Relaxed structures from a DFT study of one N2 molecule in hydrogenated amorphous silicon carbonitride (SiCN:H) with 21% H (modelled as Si46N32C26H28)

They can include metastable forms, forms that only their symmetry keeps from distorting, and reference structures, such as a clean host or a free molecule. Many lattices were held, and may come from another functional. Learned potentials proposed many of the starting structures, and made any amorphous part.

A cell of the film with one added N2 (26 C, 28 H, 34 N and 46 Si atoms), relaxed in r2SCAN+rVV10:
134
Lattice="11.2932 -0.0652 0.0186 -0.0687 11.1147 0.2766 0.0202 0.2723 11.0325" pbc="T T T"
N 8.819 1.579 0.216
C 5.487 1.432 0.427
N 8.253 5.836 0.429
Si 1.47 2.762 0.492
N 2.67 10.987 0.538
Si 6.927 9.149 0.639
C 5.242 9.827 0.734
Si 9.903 2.871 0.804
C 4.562 4.484 0.838
Si 2.941 5.457 0.909
N 11.08 10.874 0.902
H 10.855 7.327 0.992
N 11.214 6.399 1.21
Si 4.329 8.236 1.165
H 9.193 8.962 1.282
C 8.528 9.844 1.315
C 6 7.338 1.408
N 0.105 2.334 1.509
Si 4.575 2.731 1.501
C 2.82 2.25 1.587
Si 5.727 0.116 1.772
Si 2.794 0.454 1.931
Si 5.646 5.387 1.932
H 10.6 4.292 2.127
Si 8.379 5.367 2.112
Si 0.021 0.683 2.169
C 9.593 3.941 2.286
N 7 4.39 2.323
H 2.493 2.748 2.51
N 7.052 0.349 2.692
N 3.522 8.326 2.719
C 2.265 5.753 2.824
Si 0.403 6.245 2.819
N 1.442 0.116 2.937
Si 8.44 10.715 3.027
N 8.056 6.854 3.074
C 4.202 11.121 3.137
C 5.068 2.748 3.33
Si 6.331 7.343 3.28
C 9.931 0.744 3.357
H 11.214 4.929 3.384
C 5.044 5.988 3.506
Si 6.848 3.251 3.636
Si 9.797 2.635 3.655
Si 3.484 6.878 3.672
H 1.777 3.199 3.939
Si 4.122 9.469 3.854
C 10.754 7.316 4.069
H 11.203 8.318 4.146
N 5.79 8.812 4.109
Si 4.608 1.167 4.276
N 8.22 2.565 4.299
Si 2.197 4.561 4.308
Si 4.837 4.342 4.352
Si 8.886 7.622 4.373
C 8.581 9.564 4.601
Si 1.789 11.036 4.919
N 6.342 4.164 4.982
N 2.864 9.653 5.088
Si 6.762 9.803 5.192
C 3.011 1.238 5.303
C 5.914 0.306 5.358
H 2.594 2.232 5.43
N 10.52 3.038 5.352
N 3.564 4.459 5.45
N 1.084 5.204 5.358
Si 9.703 10.989 5.355
N 3.476 7.143 5.462
H 6.722 1.015 5.557
Si 0.069 6.582 5.599
N 7.909 6.794 5.651
Si 8.864 2.656 5.895
H 0.274 0.975 5.985
Si 7.06 5.248 5.978
C 0.206 11.022 5.968
H 3.256 0.888 6.32
H 7.559 7.501 6.306
Si 2.635 8.426 6.28
N 8.923 0.913 6.396
Si 0.263 4.119 6.402
H 6.729 9.139 6.535
N 8.197 4.099 6.561
Si 3.902 5.836 6.559
C 0.911 7.882 6.57
H 5.383 11.221 6.616
H 0.189 8.677 6.733
H 0.373 10.502 6.919
N 5.684 5.735 7.02
C 10.69 5.548 7.108
N 9.165 9.117 7.544
Si 9.241 4.696 7.73
N 1.173 3.614 7.948
Si 0.819 6.581 7.879
H 6.821 7.819 8.025
Si 8.877 1.104 8.133
C 2.693 6.022 8.085
N 9.513 8.195 8.066
C 3.201 8.842 8.085
H 4.301 8.882 8.185
C 9.669 2.811 8.329
Si 6.605 6.403 8.323
H 2.857 9.865 8.302
H 4.547 3.372 8.361
H 6.487 0.998 8.536
N 8.194 5.672 8.686
N 7.345 1.231 9.033
Si 2.509 4.429 8.97
H 4.321 0.387 9.151
H 9.042 2.93 9.216
Si 11.287 3.052 9.158
N 4.174 3.803 9.211
H 10.468 10.668 9.212
Si 2.596 7.522 9.35
N 9.616 11.132 9.52
C 0.703 7.207 9.578
H 1.055 10.645 9.612
H 0.053 8.079 9.707
H 8.138 8.828 9.672
N 5.895 6.203 9.856
N 1.059 2.09 10.097
Si 5.413 4.551 10.231
Si 8.436 4.927 10.223
N 7.03 3.806 10.33
N 7.369 8.564 10.268
C 10.302 4.353 10.409
Si 1.209 0.412 10.524
Si 4.41 0.348 10.636
Si 7.168 2.103 10.563
H 4.361 6.993 10.562
C 1.792 4.746 10.822
Si 0.253 5.814 10.767
Si 6.952 7.071 10.947
Si 9.557 0.234 10.986
C 3.426 7.373 11.025

A cell of the film with one added N2 (26 C, 28 H, 34 N and 46 Si atoms), relaxed in r2SCAN+rVV10:
134
Lattice="11.2932 -0.0652 0.0186 -0.0687 11.1147 0.2766 0.0202 0.2723 11.0325" pbc="T T T"
N 8.836 1.578 0.204
C 5.472 1.449 0.405
N 8.251 5.832 0.423
Si 1.467 2.784 0.495
N 2.673 10.995 0.522
Si 6.946 9.15 0.611
C 5.259 9.83 0.711
Si 9.906 2.872 0.803
C 4.564 4.506 0.857
Si 2.934 5.473 0.912
N 11.085 10.882 0.877
H 10.799 7.336 1.008
N 11.179 6.415 1.217
Si 4.337 8.243 1.154
H 9.204 8.961 1.275
C 8.539 9.843 1.304
C 6.013 7.35 1.391
N 0.107 2.336 1.503
Si 4.577 2.749 1.51
C 2.822 2.262 1.585
Si 5.732 0.124 1.746
Si 2.796 0.46 1.914
Si 5.653 5.4 1.932
Si 0.019 0.686 2.149
H 10.604 4.285 2.14
Si 8.385 5.367 2.107
C 9.594 3.937 2.29
N 7.004 4.39 2.303
H 2.49 2.746 2.514
N 7.068 0.386 2.636
N 3.528 8.338 2.705
C 2.259 5.77 2.821
Si 0.398 6.262 2.817
N 1.438 0.105 2.905
Si 8.441 10.727 3.012
N 8.06 6.847 3.082
C 4.208 11.121 3.109
C 9.934 0.748 3.347
C 5.081 2.755 3.342
Si 6.337 7.348 3.264
H 11.205 4.949 3.389
C 5.041 6.011 3.495
Si 6.862 3.264 3.63
Si 9.792 2.632 3.663
Si 3.479 6.894 3.667
Si 4.129 9.475 3.841
H 1.786 3.214 3.943
C 10.767 7.336 4.065
H 11.222 8.335 4.146
N 5.797 8.806 4.095
Si 4.615 1.152 4.252
N 8.215 2.557 4.314
Si 4.852 4.369 4.343
Si 2.203 4.578 4.308
Si 8.903 7.64 4.364
C 8.584 9.57 4.589
N 6.38 4.242 4.934
Si 1.779 11.033 4.884
N 2.857 9.654 5.066
Si 6.774 9.762 5.19
C 5.922 0.25 5.303
C 3.007 1.218 5.263
Si 9.706 10.99 5.343
H 2.616 2.218 5.43
N 10.527 3.034 5.355
N 3.577 4.481 5.44
N 1.087 5.219 5.359
H 6.738 0.946 5.51
N 3.458 7.155 5.464
Si 0.064 6.595 5.6
N 7.967 6.834 5.662
Si 8.868 2.665 5.912
C 0.208 11.02 5.947
H 0.281 0.972 5.969
Si 7.095 5.297 5.958
H 3.235 0.826 6.264
Si 2.614 8.445 6.275
N 8.926 0.901 6.394
Si 0.264 4.129 6.398
H 7.741 7.508 6.4
N 8.23 4.144 6.53
H 6.763 9.134 6.545
Si 3.912 5.85 6.56
C 0.886 7.899 6.585
H 5.395 11.162 6.56
H 0.124 8.65 6.807
H 0.381 10.491 6.891
N 5.704 5.771 6.996
N 5.883 2.525 7.073
C 10.698 5.558 7.109
N 4.799 2.336 7.244
Si 9.248 4.718 7.723
Si 0.824 6.582 7.879
N 1.166 3.634 7.952
H 6.863 7.829 8.026
Si 8.895 1.076 8.132
C 2.703 6.045 8.1
C 3.181 8.868 8.08
H 4.282 8.902 8.18
C 9.66 2.803 8.318
Si 6.613 6.414 8.312
H 2.841 9.893 8.292
H 6.549 0.782 8.649
N 8.205 5.69 8.686
Si 2.487 4.457 8.977
H 4.317 0.391 9.144
N 7.383 1.166 9.083
H 4.214 2.837 9.221
H 9.013 2.939 9.188
Si 11.277 3.065 9.157
H 10.505 10.64 9.192
N 4.121 3.848 9.265
Si 2.575 7.551 9.351
N 9.634 11.078 9.489
C 0.67 7.222 9.57
H 8.139 8.807 9.604
H 1.072 10.674 9.587
H -0.002 8.085 9.658
N 5.887 6.206 9.841
N 1.073 2.112 10.092
Si 5.408 4.569 10.244
Si 8.433 4.925 10.216
N 7.398 8.555 10.246
N 7.025 3.801 10.316
C 10.291 4.356 10.404
Si 1.214 0.43 10.507
H 4.346 7.004 10.545
Si 4.408 0.341 10.63
Si 7.18 2.098 10.568
C 1.759 4.778 10.842
Si 0.227 5.835 10.775
Si 6.958 7.07 10.931
Si 9.563 0.224 10.96
C 3.419 7.39 11.02

A cell of the film with one added N2 (26 C, 28 H, 34 N and 46 Si atoms), relaxed in r2SCAN+rVV10:
134
Lattice="11.2932 -0.0652 0.0186 -0.0687 11.1147 0.2766 0.0202 0.2723 11.0325" pbc="T T T"
N 8.784 1.537 0.201
C 5.458 1.382 0.417
N 8.231 5.797 0.443
Si 1.426 2.727 0.498
N 2.654 10.941 0.486
Si 6.925 9.102 0.646
Si 9.86 2.828 0.81
C 4.524 4.452 0.849
C 5.249 9.761 0.789
Si 2.902 5.428 0.92
N 11.033 10.836 0.887
H 10.791 7.286 1.007
N 11.17 6.366 1.22
Si 4.313 8.183 1.178
H 9.181 8.932 1.305
C 8.507 9.806 1.335
C 5.976 7.276 1.418
N 0.065 2.296 1.516
Si 4.54 2.69 1.49
C 2.784 2.201 1.579
Si 5.715 0.069 1.771
Si 2.764 0.397 1.889
Si 5.612 5.35 1.944
H 10.566 4.247 2.131
Si 8.348 5.33 2.125
Si 11.269 0.574 2.168
C 9.558 3.899 2.296
N 6.968 4.356 2.331
H 2.459 2.675 2.516
N 7.03 0.336 2.696
N 3.494 8.281 2.72
C 2.222 5.718 2.832
Si 0.361 6.213 2.827
Si 8.409 10.686 3.041
N 8.02 6.811 3.097
N 1.328 11.138 3.141
C 4.174 11.067 3.1
C 5.041 2.719 3.317
Si 6.295 7.302 3.296
C 9.903 0.711 3.362
H 11.164 4.902 3.399
C 5.001 5.952 3.519
Si 6.818 3.219 3.643
Si 9.762 2.598 3.669
Si 3.44 6.841 3.681
Si 4.092 9.429 3.849
H 1.735 3.165 3.954
C 10.72 7.292 4.066
H 11.171 8.293 4.144
N 5.757 8.773 4.128
Si 4.581 1.128 4.212
N 8.186 2.534 4.318
Si 2.154 4.527 4.321
Si 4.796 4.305 4.359
Si 8.853 7.592 4.387
C 8.545 9.53 4.621
Si 1.733 10.984 4.841
N 6.305 4.137 4.986
N 2.811 9.61 5.062
C 2.968 1.176 5.161
Si 6.726 9.764 5.216
C 5.87 0.279 5.332
N 10.483 3.008 5.37
N 1.043 5.183 5.37
Si 9.673 10.951 5.358
H 6.679 0.99 5.521
H 2.594 2.146 5.467
N 3.524 4.426 5.464
N 3.409 7.115 5.471
Si 0.017 6.558 5.602
N 7.895 6.763 5.668
H 0.256 0.945 5.941
Si 8.83 2.621 5.918
C 0.182 10.989 5.934
Si 7.021 5.22 5.987
H 3.274 0.655 6.061
Si 2.561 8.408 6.277
N 8.892 0.862 6.398
Si 0.218 4.102 6.416
H 7.653 7.442 6.399
N 8.145 4.062 6.583
Si 3.856 5.817 6.568
C 0.83 7.87 6.585
H 6.705 9.134 6.571
H 5.336 11.218 6.594
H 0.065 8.627 6.782
H 0.377 10.477 6.883
N 5.648 5.721 7.03
C 10.637 5.529 7.106
Si 9.199 4.672 7.734
Si 0.763 6.557 7.881
N 2.451 1.183 8.019
N 3.503 1.541 7.952
N 1.117 3.631 7.981
H 6.824 7.801 8.027
Si 8.837 1.054 8.131
C 2.637 6.02 8.091
C 3.125 8.834 8.083
H 4.224 8.89 8.186
C 9.632 2.769 8.324
H 4.522 3.485 8.346
Si 6.58 6.389 8.331
H 2.76 9.848 8.3
H 6.445 0.985 8.522
N 8.172 5.659 8.699
N 7.305 1.206 9.021
Si 2.459 4.445 8.997
H 8.978 2.905 9.188
Si 11.233 3.031 9.175
N 4.136 3.848 9.22
H 10.401 10.583 9.194
Si 2.532 7.514 9.356
N 9.549 11.048 9.503
H 4.451 11.184 9.476
C 0.628 7.18 9.579
H 8.123 8.782 9.642
H 0.962 10.575 9.632
H 11.248 7.975 9.708
N 5.873 6.188 9.866
N 0.997 2.059 10.112
Si 5.379 4.546 10.247
Si 8.402 4.895 10.231
N 6.991 3.78 10.332
N 7.377 8.522 10.275
C 10.257 4.315 10.417
Si 1.162 0.368 10.513
H 4.312 6.961 10.548
Si 7.129 2.072 10.552
Si 4.428 0.245 10.651
C 1.745 4.723 10.838
Si 0.201 5.785 10.776
Si 6.938 7.036 10.956
C 3.386 7.347 11.025
Si 9.446 11.302 11.251

A cell of the film with one added N2 (26 C, 28 H, 34 N and 46 Si atoms), relaxed in r2SCAN+rVV10:
134
Lattice="11.2786 -0.0256 -0.1867 -0.0251 11.1966 0.0234 -0.1869 0.023 10.8884" pbc="T T T"
N 6.582 1.08 0.236
Si 4.716 0.802 0.32
Si 3.68 5.938 0.289
C 0.524 0.425 0.452
Si 1.68 1.881 0.5
Si 0.58 4.595 0.529
Si 7.113 5.467 0.511
H 2.51 8.127 0.497
N 11.044 8.042 0.641
C 3.552 7.837 0.686
H 1.061 10.698 0.697
Si 9.142 2.982 0.936
N 7.717 3.928 1.024
H 5.139 4.232 1.007
N 7.681 9.968 1.037
C 2.263 5.067 1.123
C 5.288 5.327 1.129
Si 7 8.341 1.062
N 10.496 4.045 1.397
N 7.837 6.846 1.452
Si 10.564 0.411 1.679
N 0.366 7.893 1.749
H 4.569 0.83 1.789
H 7.125 3.586 1.777
Si 7.467 0.254 1.876
H 10.168 10.189 1.862
C 8.927 1.396 1.98
C 2.313 1.965 2.347
H 3.301 2.433 2.31
N 5.821 8.517 2.295
Si 4.108 8.274 2.409
H 2.52 0.883 2.471
Si 2.509 4.675 2.794
Si 10.507 4.564 3.035
Si 5.216 5.492 3.006
Si 8.142 6.429 3.141
N 9.87 6.127 3.428
H 9.438 8.993 3.372
N 3.424 9.62 3.387
C -0.054 1.044 3.474
N 6.958 5.131 3.52
N 4.159 6.912 3.465
Si 9.58 1.808 3.706
N 3.992 4.386 3.673
C 6.737 10.824 3.699
Si 1.195 2.344 3.834
C 1.011 4.268 3.753
Si 6.594 8.868 3.813
N 9.363 3.533 3.889
C 10.046 9.01 4.286
Si 4.79 10.458 4.306
H 7.154 2.734 4.523
C 7.636 7.526 4.532
Si 10.763 10.763 4.533
Si 7.826 4.036 4.628
Si 10.605 7.222 4.616
Si 2.569 9.663 5.019
H 5.608 3.033 5.122
Si 4.325 7.439 5.123
C 5.397 8.933 5.146
C 9.413 0.739 5.221
N 0.921 6.877 5.206
Si 1.191 5.181 5.348
Si 7.695 0.056 5.388
H 5.917 1.249 5.399
H 10.563 3.788 5.408
Si 4.184 4.657 5.434
C 3.682 0.021 5.484
N 1.451 2.206 5.6
Si 8.82 8.419 5.645
N 5.182 6.033 5.687
C 0.982 10.453 5.66
H 4.182 2.427 5.825
Si 2.064 0.69 6.032
C 4.98 3.167 6.011
Si 6.837 6.399 6.007
N 6.598 1.123 6.147
C 11.123 4.406 6.123
C 2.979 8.191 6.135
N 2.716 5.04 6.173
N 9.808 7.057 6.236
C 7.903 4.89 6.388
C 7.909 9.772 6.55
Si 6.23 9.047 6.739
Si 1.456 7.478 6.827
Si 9.735 5.356 6.866
H 3.583 8.621 6.947
Si 9.801 1.032 7.035
Si 0.781 3.023 7.024
Si 5.909 2.229 7.305
Si 3.989 11.082 7.319
N 6.67 7.485 7.367
Si 0.647 10.292 7.537
H 8.495 1.348 7.588
N 5.1 9.855 7.703
N 10.87 2.144 7.76
N 0.69 8.634 7.846
N 10.271 10.725 7.798
C 2.172 0.242 7.883
Si 2.633 5.018 7.964
N 1.392 6.198 8.001
C 4.625 1.358 8.216
C 2.127 3.302 8.246
Si 8.7 10.035 8.22
Si 7.83 4.363 8.326
H -0.128 8.271 8.336
N 7.008 2.807 8.533
N 9.574 4.475 8.47
H 5.398 10.033 8.649
Si 2.931 1.728 8.801
H 4.42 6.401 8.896
H 1.115 6.556 8.911
H 5.145 0.843 9.023
Si 7.261 7.484 9.001
N 8.758 8.449 8.956
H 3.554 8.568 9.086
Si 10.34 3.021 9.182
H 1.566 3.466 9.185
H 6.079 5.655 9.246
C 3.848 5.545 9.289
N 7.658 11.095 9.253
H 4.549 4.701 9.396
C 7.149 5.68 9.511
Si 7.55 1.598 9.732
H 9.276 8.425 9.838
N 9.075 2.349 10.197
C 6.204 8.412 10.203
Si 4.365 8.779 10.301
H -0.133 0.318 10.357
N 0.46 3.135 10.508
H -0.144 5.691 10.542
Si 6.585 10.353 10.464
N 3.061 1.635 10.565
N 4.776 10.458 10.593

A cell of the film with one added N2 (26 C, 28 H, 34 N and 46 Si atoms), relaxed in r2SCAN+rVV10:
134
Lattice="11.2786 -0.0256 -0.1867 -0.0251 11.1966 0.0234 -0.1869 0.023 10.8884" pbc="T T T"
N 6.578 1.045 0.194
Si 1.893 2.65 0.223
H 0.145 6.109 0.202
N 0.01 8.709 0.244
Si 4.708 0.855 0.315
Si 3.66 5.717 0.266
Si 7.072 5.444 0.473
H 2.442 7.952 0.543
C 0.831 1.125 0.63
Si 0.454 4.708 0.58
C 3.482 7.654 0.706
H 1.526 0.317 0.925
Si 9.098 2.976 0.911
N 7.677 3.912 0.998
C 2.305 4.419 1.013
Si 6.965 8.33 1.024
N 7.683 9.94 0.999
H 5.202 4.129 1.053
C 5.266 5.236 1.117
N 10.448 4.017 1.391
N 7.797 6.829 1.4
H 10.484 10.398 1.463
Si 10.717 0.653 1.624
H 4.54 0.965 1.771
H 7.139 3.64 1.819
Si 7.506 0.219 1.855
C 8.949 1.399 1.957
N 5.778 8.518 2.247
H 2.567 1.283 2.362
Si 4.077 8.21 2.405
Si 2.64 3.927 2.782
Si 10.505 4.511 3.046
Si 5.195 5.47 2.987
C 2.726 2.073 3.087
Si 8.138 6.413 3.086
H 9.455 8.995 3.278
N 9.873 6.102 3.371
N 3.394 9.575 3.372
C -0.047 1.063 3.509
N 6.954 5.13 3.472
N 4.182 6.881 3.466
H 3.658 1.88 3.613
Si 9.567 1.796 3.706
C 1.006 4.17 3.737
N 4.085 4.344 3.683
C 6.74 10.804 3.662
Si 6.569 8.857 3.763
N 9.331 3.514 3.891
Si 1.178 2.282 4.063
C 10.048 9.004 4.204
Si 4.756 10.429 4.288
H 7.083 2.737 4.468
C 7.624 7.522 4.47
Si 10.759 10.749 4.513
Si 7.781 4.026 4.584
Si 10.601 7.207 4.55
Si 2.545 9.626 5.009
H 5.529 2.955 5.123
Si 4.319 7.413 5.109
C 5.39 8.915 5.114
C 9.403 0.714 5.207
N 0.91 6.844 5.152
Si 1.192 5.142 5.279
Si 7.69 0.032 5.353
H 5.902 1.216 5.36
H 10.55 3.762 5.431
Si 4.203 4.636 5.411
C 3.636 11.16 5.528
Si 8.811 8.419 5.571
N 5.176 6.019 5.694
C 0.964 10.421 5.661
N 1.347 2.127 5.766
H 4.102 2.432 5.893
C 4.945 3.133 6.032
Si 6.828 6.395 5.956
Si 2.05 0.632 6.095
N 6.59 1.095 6.102
C 11.111 4.417 6.114
N 2.714 5.012 6.115
C 2.963 8.154 6.111
N 9.785 7.057 6.165
C 7.863 4.882 6.321
C 7.911 9.754 6.511
Si 6.234 9.025 6.698
Si 9.684 5.374 6.799
Si 1.438 7.432 6.776
H 3.561 8.575 6.932
Si 9.776 1.014 7.029
Si 0.71 3.029 7.084
Si 5.902 2.177 7.275
N 6.681 7.47 7.324
Si 3.989 10.998 7.329
Si 0.621 10.241 7.536
H 8.449 1.271 7.555
N 5.09 9.765 7.695
N 10.759 2.189 7.774
N 0.633 8.573 7.78
N 10.26 10.713 7.801
C 2.178 0.166 7.927
Si 2.633 4.978 7.891
N 1.401 6.163 7.963
H 11.09 8.173 8.066
C 4.641 1.279 8.182
C 2.147 3.259 8.194
Si 8.672 10.025 8.199
Si 7.735 4.393 8.253
N 9.461 4.586 8.417
N 6.99 2.797 8.487
H 5.368 9.815 8.662
Si 2.966 1.702 8.751
H 4.357 6.367 8.931
H 1.143 6.532 8.874
H 5.14 0.781 9.011
Si 7.205 7.48 8.973
N 8.705 8.442 8.955
Si 10.209 3.166 9.1
H 1.61 3.558 9.104
H 3.451 8.602 9.133
H 5.99 5.683 9.236
N 7.627 11.082 9.227
H 4.552 4.636 9.314
C 3.823 5.46 9.255
C 7.062 5.678 9.476
Si 7.539 1.593 9.691
H 9.141 8.463 9.88
N 9.042 2.39 10.163
N 0.329 3.555 10.229
C 6.133 8.415 10.177
Si 4.282 8.747 10.347
H 0.358 0.888 10.481
N 3.175 1.843 10.499
Si 6.531 10.369 10.458
N 0.642 9.314 10.65
N 4.695 10.448 10.666

A cell of the film with one added N2 (26 C, 28 H, 34 N and 46 Si atoms), relaxed in r2SCAN+rVV10:
134
Lattice="11.2786 -0.0256 -0.1867 -0.0251 11.1966 0.0234 -0.1869 0.023 10.8884" pbc="T T T"
H 0.116 6.072 0.077
N 6.581 1.046 0.204
Si 1.897 2.642 0.227
Si 4.714 0.847 0.313
Si 3.66 5.728 0.258
H 2.481 8.01 0.443
Si 7.075 5.446 0.484
C 0.845 1.112 0.629
Si 0.448 4.706 0.554
C 3.498 7.675 0.678
H 1.526 0.295 0.935
Si 9.097 2.979 0.915
N 7.671 3.91 1.003
C 2.296 4.43 1.007
Si 6.979 8.329 1.036
N 7.689 9.942 1.014
H 5.196 4.14 1.051
C 5.263 5.247 1.119
H 10.454 10.395 1.331
N 10.442 4.038 1.386
N 7.808 6.827 1.417
Si 10.712 0.634 1.597
H 4.536 0.937 1.769
H 7.124 3.624 1.812
Si 7.507 0.222 1.863
C 8.951 1.398 1.955
N 0.784 7.462 2.134
N 0.745 8.575 2.166
N 5.785 8.514 2.253
H 2.572 1.287 2.351
Si 4.081 8.22 2.397
Si 2.628 3.936 2.78
Si 10.501 4.51 3.05
Si 5.188 5.472 2.989
C 2.722 2.079 3.077
Si 8.13 6.408 3.108
H 9.44 8.982 3.311
N 9.854 6.088 3.414
N 3.404 9.58 3.377
C -0.046 1.028 3.494
N 6.946 5.126 3.48
N 4.175 6.888 3.462
H 3.653 1.889 3.607
Si 9.571 1.782 3.7
C 0.999 4.165 3.742
N 4.075 4.35 3.683
C 6.739 10.802 3.673
Si 6.566 8.854 3.775
N 9.332 3.501 3.89
Si 1.171 2.267 4.053
C 10.03 8.993 4.24
Si 4.759 10.43 4.298
H 7.081 2.731 4.465
C 7.616 7.518 4.489
Si 10.756 10.734 4.522
Si 7.781 4.018 4.586
Si 10.58 7.194 4.597
Si 2.547 9.625 5.015
H 5.53 2.96 5.123
Si 4.314 7.414 5.11
C 5.387 8.914 5.127
C 9.405 0.707 5.207
N 0.896 6.845 5.184
Si 1.185 5.141 5.287
Si 7.689 0.03 5.362
H 5.911 1.226 5.358
H 10.542 3.761 5.433
Si 4.198 4.637 5.412
C 3.631 11.163 5.53
Si 8.796 8.417 5.598
N 5.17 6.021 5.697
C 0.96 10.405 5.673
N 1.332 2.115 5.759
H 4.104 2.431 5.892
C 4.944 3.135 6.032
Si 6.823 6.39 5.968
Si 2.042 0.625 6.099
N 6.593 1.1 6.104
C 11.104 4.412 6.119
N 2.708 5.009 6.118
C 2.961 8.151 6.12
N 9.772 7.057 6.202
C 7.859 4.875 6.328
C 7.904 9.757 6.53
Si 6.231 9.023 6.713
Si 9.68 5.365 6.815
Si 1.437 7.433 6.804
H 3.565 8.573 6.936
Si 9.776 1.008 7.027
Si 0.706 3.022 7.08
Si 5.902 2.18 7.277
N 6.687 7.468 7.338
Si 3.985 11.002 7.329
H 8.448 1.263 7.556
Si 0.625 10.237 7.553
N 5.091 9.775 7.704
N 10.757 2.181 7.773
N 0.661 8.576 7.839
N 10.263 10.709 7.802
C 2.177 0.168 7.931
Si 2.633 4.972 7.893
N 1.401 6.154 7.979
C 4.641 1.282 8.181
C 2.144 3.254 8.191
Si 8.682 10.024 8.211
Si 7.734 4.386 8.263
H -0.16 8.206 8.319
N 9.461 4.573 8.427
N 6.988 2.793 8.495
H 5.39 9.89 8.659
Si 2.968 1.704 8.753
H 4.365 6.358 8.919
H 1.153 6.517 8.895
H 5.141 0.787 9.011
Si 7.23 7.479 8.983
N 8.734 8.441 8.963
Si 10.21 3.15 9.103
H 1.6 3.549 9.098
H 3.495 8.577 9.114
H 6.001 5.697 9.247
N 7.635 11.081 9.238
H 4.558 4.629 9.316
C 3.83 5.454 9.251
C 7.073 5.678 9.487
Si 7.539 1.591 9.7
H 9.191 8.464 9.88
N 9.041 2.386 10.169
N 0.331 3.526 10.232
C 6.165 8.415 10.184
Si 4.321 8.738 10.327
H 0.374 0.875 10.479
N 3.184 1.843 10.5
Si 6.546 10.365 10.467
N 4.712 10.444 10.653

A cell of the film with one added N2 (26 C, 28 H, 34 N and 46 Si atoms), relaxed in r2SCAN+rVV10:
134
Lattice="11.2786 -0.0256 -0.1867 -0.0251 11.1966 0.0234 -0.1869 0.023 10.8884" pbc="T T T"
N 6.616 1.113 0.185
Si 1.877 2.671 0.22
H 0.17 6.158 0.235
Si 4.742 0.941 0.336
Si 3.66 5.695 0.316
Si 7.079 5.484 0.478
H 2.45 7.989 0.482
C 0.821 1.141 0.59
Si 0.463 4.742 0.59
C 3.49 7.67 0.661
H 1.514 0.326 0.869
Si 9.107 3.008 0.907
N 7.69 3.952 0.992
Si 6.996 8.382 1.019
N 7.723 9.988 1.025
H 5.233 4.154 1.075
C 2.286 4.426 1.061
C 5.285 5.261 1.145
H 10.508 10.377 1.333
N 10.452 4.045 1.384
N 7.815 6.868 1.393
Si 10.715 0.636 1.573
H 4.605 1.176 1.78
H 7.128 3.655 1.787
Si 7.523 0.26 1.869
C 8.966 1.421 1.939
N 5.793 8.543 2.231
H 2.591 1.297 2.349
Si 4.089 8.232 2.367
Si 2.635 3.926 2.808
Si 10.51 4.52 3.042
Si 5.211 5.488 2.997
C 2.727 2.073 3.096
Si 8.153 6.438 3.077
H 9.466 8.987 3.263
N 3.407 9.601 3.333
N 9.881 6.112 3.369
N 4.183 6.903 3.43
C -0.044 1.027 3.464
N 6.972 5.155 3.471
H 3.647 1.874 3.641
Si 9.585 1.8 3.681
C 0.994 4.151 3.744
N 4.094 4.36 3.681
Si 6.58 8.886 3.746
C 6.74 10.837 3.658
N 9.338 3.517 3.877
Si 1.16 2.258 4.039
C 10.059 9.006 4.189
Si 4.759 10.452 4.269
H 7.082 2.755 4.449
Si 10.614 7.211 4.549
C 7.638 7.552 4.454
Si 10.758 10.748 4.492
Si 7.792 4.037 4.572
Si 2.527 9.643 4.948
Si 4.326 7.444 5.06
C 5.4 8.939 5.097
C 9.412 0.731 5.184
H 5.573 2.997 5.152
N 0.912 6.817 5.159
Si 7.695 0.065 5.343
Si 1.188 5.113 5.287
H 5.897 1.237 5.363
H 10.515 3.785 5.417
Si 4.206 4.649 5.402
C 3.629 11.167 5.508
N 5.199 6.046 5.634
Si 8.825 8.439 5.566
C 0.957 10.405 5.641
N 1.279 2.086 5.74
H 4.129 2.458 5.885
Si 6.855 6.422 5.923
C 4.965 3.164 6.047
C 2.942 8.175 6.041
Si 2.036 0.62 6.083
N 6.588 1.114 6.102
C 11.091 4.417 6.11
N 2.704 4.948 6.107
N 9.794 7.075 6.159
C 7.867 4.9 6.307
C 7.933 9.792 6.499
Si 6.268 9.055 6.672
Si 9.682 5.395 6.796
Si 1.448 7.41 6.774
H 3.521 8.674 6.824
Si 9.77 1.015 7.011
Si 0.657 3.001 7.05
Si 5.901 2.191 7.287
N 6.778 7.508 7.29
Si 3.993 10.999 7.308
H 8.428 1.213 7.526
Si 0.631 10.217 7.519
N 5.111 9.775 7.677
N 10.698 2.213 7.77
N 4 6.566 7.77
N 0.666 8.554 7.804
N 10.285 10.72 7.776
C 2.182 0.131 7.907
Si 2.646 4.891 7.904
N 1.446 6.128 7.971
C 2.086 3.174 8.133
C 4.634 1.277 8.18
Si 7.726 4.431 8.244
Si 8.694 10.065 8.196
H -0.149 8.187 8.295
N 9.451 4.636 8.423
N 4.527 7.282 8.442
N 7.002 2.825 8.48
H 5.407 9.818 8.641
Si 2.939 1.663 8.736
H 1.161 6.483 8.88
H 5.124 0.765 9.008
Si 7.252 7.544 8.973
N 8.756 8.487 8.959
Si 10.205 3.212 9.097
H 1.577 3.49 9.05
H 4.763 4.986 9.234
H 5.99 5.81 9.25
N 7.656 11.122 9.235
H 3.341 8.995 9.267
C 3.714 4.899 9.498
C 7.063 5.74 9.476
Si 7.56 1.634 9.69
H 3.681 3.875 9.883
H 9.204 8.526 9.879
N 9.055 2.433 10.162
N 0.338 3.609 10.216
C 6.174 8.514 10.175
H 0.339 0.922 10.439
Si 4.306 8.855 10.378
N 3.154 1.837 10.49
Si 6.568 10.433 10.485
N 4.75 10.519 10.785
